Relaxed surfaces of PdS2 (P-3m1)

Miller indices refer to the conventional cell with roughly a = 3.5 Å, c = 5.0 Å. A slab's termination, or an adsorbate's site, needn't be the most stable one. Unless it was free, the lattice is the bulk crystal's, which may come from another functional.

A (0001) slab (2 Pd and 4 S atoms), relaxed in RPBE:
6
Lattice="3.5292 0 0 -1.7646 3.0564 0 0 0 22.3046" pbc="T T F"
S 1.765 1.019 6.098
Pd 0 0 7.372
S 0 2.038 8.647
S 1.765 1.019 13.658
Pd 0 0 14.932
S 0 2.038 16.207

A (0001) slab with O added as an adsorbate (1 O, 6 Pd and 12 S atoms), relaxed in RPBE with the first 9 atoms held:
19
Lattice="0 6.1128 0 -5.2939 3.0564 0 0 0 22.3046" pbc="T T F"
S -1.765 1.019 4.848
S -3.529 4.075 4.848
S 0 4.075 4.848
Pd 0 0 6.122
Pd -1.765 3.056 6.122
Pd -3.529 6.113 6.122
S -3.529 2.038 7.397
S 0 2.038 7.397
S -1.765 5.094 7.397
S -1.066 0.969 12.861
S -2.89 4.024 12.86
S -4.625 7.031 12.86
Pd -4.624 2.971 14.159
Pd -1.111 2.998 14.158
Pd -2.844 6.055 14.158
S -4.624 5.028 15.336
S -2.86 1.97 15.439
S -1.096 5.026 15.439
O -4.625 5.026 16.827

A (0001) slab (6 Pd and 12 S atoms), relaxed in RPBE with the first 9 atoms held:
18
Lattice="0 6.1128 0 -5.2939 3.0564 0 0 0 22.3046" pbc="T T F"
S -1.765 1.019 4.848
S -3.529 4.075 4.848
S 0 4.075 4.848
Pd 0 0 6.122
Pd -1.765 3.056 6.122
Pd -3.529 6.113 6.122
S -3.529 2.038 7.397
S 0 2.038 7.397
S -1.765 5.094 7.397
S -4.503 3.678 12.502
S -0.974 3.678 12.502
S -2.739 6.734 12.502
Pd -2.739 2.659 13.776
Pd -4.503 5.715 13.776
Pd -0.974 5.715 13.776
S -0.974 1.64 15.051
S -2.738 4.696 15.051
S -4.503 7.753 15.051

A (0001) slab with O2H added as an adsorbate (1 H, 2 O, 6 Pd and 12 S atoms, net moment 0.3 μB), relaxed in RPBE with the first 9 atoms held:
21
Lattice="0 6.1128 0 -5.2939 3.0564 0 0 0 22.3046" pbc="T T F"
S -1.765 1.019 4.848
S -3.529 4.075 4.848
S 0 4.075 4.848
Pd 0 0 6.122
Pd -1.765 3.056 6.122
Pd -3.529 6.113 6.122
S -3.529 2.038 7.397
S 0 2.038 7.397
S -1.765 5.094 7.397
S -2.467 6.195 12.544
S -4.167 3.275 12.567
S -0.718 3.252 12.613
Pd -2.473 2.17 13.863
Pd -4.25 5.293 13.891
Pd -0.668 5.311 13.87
S -2.451 4.278 15.139
S -0.706 1.207 15.156
S -4.233 7.327 15.152
O -2.765 4.657 16.807
O -1.694 4.142 17.675
H -1.121 4.935 17.737
